Relaxed structures from a DFT study of C on As's site at the perfect screw dislocation in GaAs (F-43m)

They can include metastable forms and reference structures, such as a clean host or a free molecule. Learned potentials proposed many of the starting structures, and made any amorphous part.

The defect in the dipole's cell (As287CGa288), relaxed in r2SCAN:
576
Lattice="21.2493 -19.6576 2.0034 20.655 19.6576 -2.0062 0 0 16.0337" pbc="T T T"
Ga 30.107 10.229 -0.974
As 13.826 9.381 -0.768
As 27.778 9.458 -0.759
Ga 13.829 6.922 -0.687
As 25.47 6.175 -0.567
Ga 16.147 10.187 -0.602
Ga 23.123 10.258 -0.571
As 16.149 12.639 -0.566
Ga 25.427 13.555 -0.596
As 18.509 6.126 -0.507
Ga 20.821 6.964 -0.489
As 20.809 9.42 -0.533
As 23.111 12.716 -0.511
Ga 18.453 13.477 -0.477
Ga 18.54 3.673 -0.36
As 18.404 15.931 -0.349
Ga 20.71 16.779 -0.308
Ga 40.713 0.392 0.021
As 20.652 19.229 -0.034
Ga 5.783 0.484 0.11
Ga 30.022 0.506 0.292
As 25.744 -3.654 0.379
Ga 14.121 -2.951 0.384
As 5.684 2.925 0.384
Ga 35.971 3.594 0.428
Ga 28.08 -2.819 0.453
As 33.671 2.712 0.602
Ga 7.999 3.703 0.62
As 11.851 -3.879 0.693
As 8.006 6.168 0.734
As 30.413 -6.934 0.83
Ga 11.81 -6.296 0.773
Ga 31.291 6.948 0.903
As 10.333 9.409 0.982
As 31.292 9.408 0.981
As 9.458 -6.971 1.117
Ga 10.326 6.95 1.063
Ga 32.731 -6.133 1.193
As 32.7 -3.661 1.222
As 28.947 6.236 1.21
Ga 12.665 10.184 1.21
As 12.723 2.793 1.329
Ga 28.967 3.809 1.283
Ga 26.617 10.274 1.289
As 15.009 6.107 1.366
Ga 24.306 6.993 1.446
As 17.318 9.382 1.42
As 24.296 9.451 1.417
As 26.614 12.738 1.36
Ga 14.979 13.448 1.428
Ga 7.034 -2.767 1.526
Ga 15.025 3.647 1.517
As 21.992 6.154 1.523
Ga 17.327 6.927 1.473
Ga 19.631 10.218 1.471
As 19.621 12.674 1.521
Ga 21.929 13.513 1.518
As 4.733 -3.641 1.582
Ga 35.026 -2.956 1.56
As 26.672 2.897 1.575
As 10.709 -0.564 1.661
As 19.713 2.852 1.681
Ga 22.018 3.697 1.666
As 21.883 15.967 1.671
As 34.881 -0.501 1.897
Ga 12.942 0.376 1.918
Ga 26.622 0.427 1.901
As 17.504 -0.446 2.026
As 24.351 -0.4 1.983
Ga 2.274 0.436 2.001
Ga 19.8 0.404 1.972
Ga 37.199 0.361 2.001
As 6.952 -0.33 2.095
As 19.998 -16.813 2.292
Ga 22.3 -15.956 2.306
As 22.216 -3.689 2.285
Ga 17.574 -2.9 2.278
Ga 24.527 -2.842 2.318
As 22.28 -13.501 2.445
As 19.925 -6.986 2.444
Ga 22.238 -6.144 2.447
As 15.271 -3.748 2.405
As 37.164 2.806 2.386
Ga 4.528 3.732 2.406
Ga 17.621 -12.75 2.491
Ga 24.592 -12.66 2.518
As 17.62 -10.288 2.544
As 24.593 -10.201 2.548
Ga 19.933 -9.445 2.493
Ga 15.279 -6.204 2.541
As 15.308 -13.594 2.591
As 26.917 -6.902 2.607
As 29.28 -3.63 2.616
Ga 10.607 -2.911 2.613
Ga 26.907 -9.357 2.681
As 9.172 3.018 2.722
Ga 32.483 3.626 2.735
Ga 12.966 -9.478 2.76
As 12.969 -7.027 2.773
Ga 29.253 -6.099 2.782
As 32.479 6.095 2.834
Ga 30.048 0.589 2.896
Ga 30.113 10.245 3.037
Ga 9.07 0.612 3.067
As 11.519 6.116 3.136
As 33.917 -7.027 3.202
Ga 8.286 -6.101 3.186
As 30.136 2.995 3.248
Ga 11.52 3.649 3.23
Ga 31.587 -2.925 3.323
Ga 13.838 6.926 3.337
Ga 27.788 6.998 3.27
As 13.828 9.384 3.269
As 27.785 9.457 3.265
As 8.309 -3.629 3.361
As 25.471 6.181 3.444
Ga 16.149 10.191 3.411
Ga 23.118 10.251 3.438
As 16.143 12.645 3.446
Ga 25.422 13.547 3.406
As 18.5 6.115 3.501
Ga 20.814 6.957 3.517
As 20.803 9.414 3.475
As 23.108 12.708 3.497
Ga 18.451 13.482 3.535
As 36.215 -3.757 3.559
Ga 3.531 -2.835 3.643
As 16.212 2.823 3.586
Ga 18.527 3.66 3.649
Ga 25.498 3.724 3.565
Ga 38.512 -2.911 3.69
As 23.192 2.885 3.688
As 18.42 15.938 3.684
Ga 20.719 16.788 3.715
As 38.45 -0.458 3.943
As 27.925 -0.338 3.882
As 3.38 -0.395 3.989
As 20.967 -0.422 3.999
Ga 16.261 0.381 3.969
Ga 23.248 0.434 3.972
Ga 33.903 0.357 4.048
Ga 40.739 0.398 3.998
As 20.631 19.239 3.993
As 13.934 -0.476 4.07
Ga 5.647 0.441 4.074
As 23.474 -16.772 4.286
Ga 18.817 -16.005 4.328
As 18.748 -3.722 4.294
Ga 21.053 -2.873 4.264
As 31.675 -0.585 4.312
Ga 18.764 -6.179 4.443
As 25.707 -3.638 4.395
Ga 14.076 -2.922 4.39
As 5.705 2.91 4.394
As 18.798 -13.546 4.475
As 25.758 -13.471 4.529
Ga 21.109 -12.699 4.458
As 21.105 -10.24 4.5
Ga 23.42 -9.397 4.536
As 16.454 -7.02 4.53
As 23.417 -6.938 4.477
Ga 28.014 -2.773 4.459
Ga 35.982 3.627 4.454
Ga 14.145 -12.767 4.641
Ga 16.457 -9.477 4.565
Ga 25.736 -6.098 4.569
As 33.681 2.776 4.641
Ga 28.072 -12.648 4.7
As 14.146 -10.313 4.713
As 28.076 -10.196 4.707
As 11.742 -3.66 4.679
Ga 7.993 3.839 4.68
Ga 11.758 -6.147 4.773
As 7.985 6.261 4.757
Ga 30.403 -9.417 4.938
As 30.414 -6.964 4.856
Ga 31.287 6.933 4.904
As 10.337 9.421 4.997
As 31.289 9.396 4.983
As 9.449 -6.947 5.134
Ga 10.33 6.966 5.072
Ga 32.767 -6.294 5.204
As 28.967 6.153 5.234
As 32.8 -3.88 5.29
Ga 28.969 3.684 5.349
Ga 12.664 10.193 5.258
Ga 26.606 10.282 5.295
As 12.717 2.743 5.371
As 15.004 6.09 5.387
As 17.318 9.376 5.43
As 24.292 9.446 5.426
As 26.598 12.737 5.372
Ga 7.049 -2.809 5.501
Ga 15.023 3.623 5.542
As 21.987 6.155 5.529
Ga 17.324 6.919 5.484
Ga 24.3 6.988 5.456
Ga 19.632 10.217 5.481
As 19.623 12.675 5.53
Ga 14.979 13.444 5.45
Ga 21.934 13.518 5.526
As 4.733 -3.656 5.583
Ga 35.072 -2.962 5.582
As 26.65 2.914 5.588
Ga 9.034 0.561 5.675
As 19.711 2.852 5.685
Ga 22.017 3.7 5.669
As 21.893 15.975 5.687
As 35.14 -0.511 5.932
Ga 19.782 0.401 5.948
Ga 26.76 0.471 5.871
As 17.498 -0.455 5.971
As 6.826 -0.386 6.025
As 24.45 -0.382 5.99
Ga 2.269 0.439 6.048
Ga 37.378 0.37 6.015
Ga 12.847 0.336 6.134
As 20.004 -16.81 6.296
Ga 22.304 -15.96 6.31
As 22.225 -3.678 6.308
Ga 17.564 -2.905 6.269
As 15.263 -3.757 6.384
Ga 24.536 -2.825 6.354
As 37.195 2.807 6.388
Ga 4.526 3.734 6.389
As 22.285 -13.503 6.452
Ga 17.629 -12.735 6.504
Ga 24.595 -12.66 6.527
Ga 19.938 -9.436 6.506
As 19.931 -6.978 6.457
Ga 15.276 -6.213 6.535
Ga 22.245 -6.136 6.461
As 15.316 -13.571 6.613
As 17.625 -10.276 6.558
As 24.59 -10.205 6.556
As 26.907 -6.923 6.612
As 29.237 -3.654 6.609
Ga 12.961 -9.484 6.733
Ga 26.909 -9.379 6.685
As 12.959 -7.027 6.72
As 9.166 2.877 6.655
Ga 29.233 -6.111 6.797
Ga 10.605 -3.012 6.825
Ga 32.439 3.633 6.781
As 31.658 -0.602 6.913
As 32.462 6.1 6.85
Ga 30.108 10.229 7.043
As 10.692 -0.586 7.083
As 11.504 6.115 7.142
Ga 8.266 -6.109 7.207
Ga 31.574 -3.024 7.213
Ga 11.475 3.652 7.207
Ga 27.78 7.008 7.25
As 33.911 -7.018 7.275
As 30.132 2.855 7.334
As 13.824 9.38 7.297
As 27.778 9.458 7.259
As 8.266 -3.65 7.4
Ga 13.829 6.92 7.352
Ga 16.149 10.182 7.421
Ga 23.123 10.258 7.446
Ga 25.427 13.555 7.421
As 18.51 6.126 7.512
As 25.47 6.176 7.451
Ga 20.821 6.963 7.528
As 20.809 9.419 7.485
As 16.147 12.633 7.457
As 23.111 12.716 7.508
Ga 18.45 13.477 7.545
As 36.213 -3.762 7.596
As 16.24 2.823 7.603
Ga 25.491 3.719 7.601
Ga 38.505 -2.912 7.718
Ga 3.545 -2.826 7.652
As 23.181 2.886 7.694
Ga 18.541 3.673 7.658
As 18.398 15.93 7.713
Ga 20.706 16.78 7.73
Ga 33.81 0.314 7.864
Ga 23.237 0.434 7.945
As 38.446 -0.463 8.02
As 3.478 -0.38 8.004
As 20.938 -0.418 7.992
As 27.802 -0.407 7.972
Ga 16.426 0.385 7.973
Ga 40.724 0.399 8.041
As 20.652 19.232 7.989
As 14.184 -0.499 8.057
Ga 5.782 0.487 8.129
As 23.471 -16.766 8.3
Ga 18.834 -15.991 8.337
As 18.725 -3.716 8.299
Ga 21.03 -2.869 8.269
Ga 30.009 0.539 8.329
Ga 18.752 -6.174 8.45
As 25.732 -3.65 8.416
Ga 14.121 -2.951 8.4
As 5.685 2.929 8.402
Ga 35.979 3.603 8.447
As 18.809 -13.537 8.483
As 25.763 -13.467 8.541
Ga 21.117 -12.695 8.465
As 21.11 -10.239 8.508
Ga 23.424 -9.398 8.547
As 16.44 -7.012 8.54
As 23.417 -6.942 8.487
Ga 28.071 -2.829 8.55
Ga 16.446 -9.472 8.576
Ga 25.734 -6.104 8.58
As 33.676 2.726 8.619
Ga 8 3.709 8.638
Ga 14.131 -12.75 8.654
Ga 28.07 -12.621 8.744
As 14.125 -10.285 8.722
As 28.078 -10.173 8.733
As 11.851 -3.88 8.709
Ga 11.81 -6.297 8.79
As 8.009 6.176 8.752
As 30.411 -6.932 8.872
Ga 31.29 6.948 8.921
Ga 30.41 -9.39 8.951
As 10.334 9.424 9.003
As 31.292 9.408 8.998
As 9.458 -6.971 9.134
Ga 10.327 6.962 9.083
Ga 32.732 -6.142 9.238
As 28.947 6.237 9.234
As 12.724 2.792 9.348
Ga 28.965 3.81 9.314
Ga 12.646 10.244 9.26
Ga 26.618 10.274 9.306
As 32.696 -3.673 9.4
As 15.012 6.103 9.393
As 17.32 9.382 9.442
As 24.297 9.451 9.434
As 26.615 12.738 9.377
Ga 14.959 13.453 9.436
Ga 7.035 -2.766 9.543
Ga 15.027 3.644 9.539
As 21.993 6.154 9.54
Ga 17.329 6.928 9.493
Ga 24.306 6.993 9.463
Ga 19.633 10.217 9.489
As 19.619 12.672 9.542
Ga 21.927 13.512 9.536
As 4.733 -3.64 9.6
Ga 35.029 -2.953 9.598
As 26.67 2.897 9.595
As 10.709 -0.564 9.678
As 19.713 2.852 9.698
Ga 22.018 3.697 9.683
As 21.888 15.966 9.696
As 34.883 -0.499 9.93
Ga 12.942 0.376 9.936
Ga 26.623 0.426 9.919
As 17.504 -0.448 10.042
As 24.35 -0.399 10.001
Ga 2.275 0.44 10.021
Ga 19.799 0.404 9.989
Ga 37.2 0.365 10.021
As 6.953 -0.329 10.112
As 20.006 -16.807 10.31
Ga 22.307 -15.951 10.325
As 22.203 -3.69 10.305
Ga 17.572 -2.901 10.294
Ga 24.51 -2.842 10.345
As 15.27 -3.749 10.422
As 37.166 2.808 10.404
Ga 4.533 3.743 10.424
As 22.285 -13.496 10.463
Ga 17.624 -12.745 10.51
Ga 24.596 -12.654 10.536
Ga 19.933 -9.444 10.511
As 19.923 -6.986 10.461
Ga 22.234 -6.144 10.464
As 15.309 -13.587 10.609
As 17.619 -10.285 10.562
As 24.599 -10.196 10.566
As 26.923 -6.893 10.622
Ga 15.279 -6.204 10.558
Ga 10.609 -2.911 10.629
Ga 26.913 -9.344 10.7
As 29.396 -3.608 10.671
As 9.172 3.021 10.738
Ga 12.966 -9.479 10.777
As 12.968 -7.027 10.79
Ga 29.251 -6.059 10.823
Ga 32.482 3.623 10.756
Ga 30.055 0.548 10.932
As 32.477 6.092 10.852
Ga 9.071 0.615 11.083
Ga 30.113 10.245 11.055
Ga 8.287 -6.101 11.203
Ga 11.52 3.653 11.247
As 11.52 6.121 11.153
As 33.877 -6.954 11.288
As 30.142 2.967 11.267
Ga 27.788 7 11.291
As 13.826 9.399 11.286
As 27.785 9.458 11.284
As 8.31 -3.628 11.377
Ga 13.835 6.938 11.354
Ga 16.147 10.205 11.427
Ga 25.423 13.547 11.421
As 18.503 6.115 11.519
As 25.471 6.182 11.462
Ga 20.816 6.957 11.534
As 20.806 9.413 11.492
Ga 23.12 10.25 11.454
As 16.128 12.655 11.464
As 23.11 12.707 11.512
As 36.139 -3.764 11.625
As 16.216 2.817 11.603
Ga 25.498 3.725 11.583
Ga 18.438 13.479 11.551
Ga 31.83 -3.06 11.699
Ga 38.449 -2.914 11.74
Ga 3.534 -2.834 11.663
As 23.191 2.886 11.706
Ga 18.529 3.659 11.667
As 18.406 15.934 11.701
Ga 20.707 16.787 11.731
As 27.921 -0.36 11.894
As 38.436 -0.462 11.966
As 3.381 -0.393 12.008
As 20.966 -0.422 12.017
Ga 16.263 0.377 11.986
Ga 23.247 0.435 11.988
Ga 40.729 0.394 12.019
As 20.626 19.236 12.01
As 13.935 -0.477 12.087
Ga 5.648 0.444 12.091
Ga 33.904 0.356 12.098
As 23.479 -16.766 12.306
Ga 18.819 -16.003 12.345
As 18.742 -3.723 12.313
Ga 21.045 -2.873 12.284
As 25.709 -3.64 12.403
Ga 14.077 -2.923 12.408
As 31.691 -0.616 12.37
As 5.707 2.914 12.411
As 18.799 -13.545 12.493
As 25.77 -13.457 12.546
Ga 21.11 -12.698 12.475
As 21.105 -10.24 12.517
As 16.453 -7.021 12.548
As 23.413 -6.94 12.492
Ga 18.762 -6.179 12.46
Ga 28.031 -2.807 12.459
Ga 35.982 3.626 12.473
Ga 16.456 -9.478 12.584
Ga 23.42 -9.398 12.552
Ga 25.73 -6.098 12.58
Ga 14.145 -12.769 12.66
Ga 28.085 -12.619 12.717
As 14.145 -10.314 12.73
As 28.104 -10.161 12.723
As 11.742 -3.66 12.696
As 33.684 2.777 12.659
Ga 7.994 3.846 12.695
Ga 11.758 -6.147 12.791
As 7.989 6.27 12.773
As 30.478 -6.879 12.864
Ga 31.286 6.931 12.922
Ga 30.435 -9.342 12.952
As 10.339 9.441 13.004
As 31.288 9.395 13
Ga 10.332 6.982 13.083
As 9.45 -6.947 13.151
Ga 32.772 -5.864 13.225
Ga 12.648 10.263 13.241
C 32.793 -3.858 13.329
As 28.968 6.145 13.251
Ga 26.605 10.284 13.312
As 12.718 2.742 13.385
Ga 28.976 3.672 13.363
As 15.008 6.085 13.394
As 17.319 9.38 13.443
As 24.292 9.446 13.443
As 26.599 12.738 13.388
Ga 7.054 -2.808 13.516
As 21.987 6.155 13.547
Ga 17.325 6.922 13.498
Ga 24.3 6.988 13.473
Ga 19.633 10.217 13.496
As 19.623 12.674 13.542
Ga 14.962 13.468 13.476
Ga 21.934 13.516 13.539
As 4.74 -3.656 13.598
Ga 34.693 -3.124 13.554
As 26.653 2.913 13.602
Ga 15.024 3.619 13.555
Ga 9.036 0.563 13.69
As 19.712 2.852 13.703
Ga 22.016 3.701 13.686
As 21.9 15.973 13.693
As 35.098 -0.621 13.949
Ga 26.761 0.47 13.875
As 17.499 -0.457 13.99
As 6.828 -0.386 14.041
As 24.45 -0.383 14.004
Ga 37.325 0.319 14.032
Ga 19.783 0.401 13.966
Ga 2.266 0.437 14.065
Ga 12.847 0.335 14.151
As 19.999 -16.815 14.314
Ga 22.3 -15.962 14.327
As 22.224 -3.679 14.322
Ga 17.563 -2.906 14.289
As 15.262 -3.758 14.403
Ga 24.536 -2.829 14.359
As 37.172 2.772 14.405
Ga 4.525 3.732 14.406
As 22.284 -13.506 14.469
Ga 17.628 -12.737 14.522
Ga 24.595 -12.66 14.543
Ga 19.937 -9.437 14.523
As 19.93 -6.979 14.475
Ga 22.244 -6.137 14.477
As 15.317 -13.573 14.631
As 17.624 -10.278 14.576
As 24.592 -10.206 14.571
As 26.903 -6.925 14.623
Ga 15.276 -6.213 14.553
As 29.289 -3.651 14.576
Ga 26.911 -9.378 14.697
As 12.959 -7.028 14.738
As 9.167 2.879 14.669
Ga 12.961 -9.485 14.751
Ga 29.222 -6.101 14.779
Ga 10.606 -3.011 14.842
Ga 32.444 3.629 14.797
Ga 31.748 -3.155 14.902
As 31.669 -0.676 14.922
As 32.462 6.097 14.867
As 10.692 -0.585 15.1
As 33.888 -6.935 15.231
Ga 8.266 -6.108 15.224
Ga 11.476 3.654 15.219
As 11.503 6.117 15.151
As 30.141 2.834 15.346
Ga 27.78 7.008 15.262
As 8.267 -3.649 15.417
As 36.13 -3.746 15.544
As 16.24 2.823 15.618
Ga 25.492 3.717 15.616
Ga 38.444 -2.919 15.706
Ga 3.55 -2.828 15.663
As 23.182 2.885 15.71
Ga 33.801 0.297 15.851
As 38.434 -0.472 16.033
As 3.479 -0.382 16.019
As 20.94 -0.418 16.009
As 27.796 -0.399 15.981
Ga 16.426 0.385 15.99
Ga 23.239 0.433 15.959
As 14.185 -0.499 16.074
As 23.468 -16.769 16.317
As 18.728 -3.716 16.318
Ga 21.034 -2.869 16.286
Ga 18.814 -16.013 16.354
As 18.8 -13.553 16.499
Ga 21.11 -12.704 16.481
As 21.108 -10.245 16.524
As 23.417 -6.945 16.503
Ga 18.753 -6.174 16.468
As 25.762 -13.469 16.557
Ga 16.446 -9.473 16.593
Ga 23.422 -9.402 16.561
As 16.441 -7.013 16.557
Ga 25.735 -6.108 16.59
Ga 14.131 -12.753 16.672
As 14.125 -10.287 16.739
As 28.078 -10.175 16.748
Ga 28.07 -12.623 16.761
Ga 30.41 -9.391 16.964
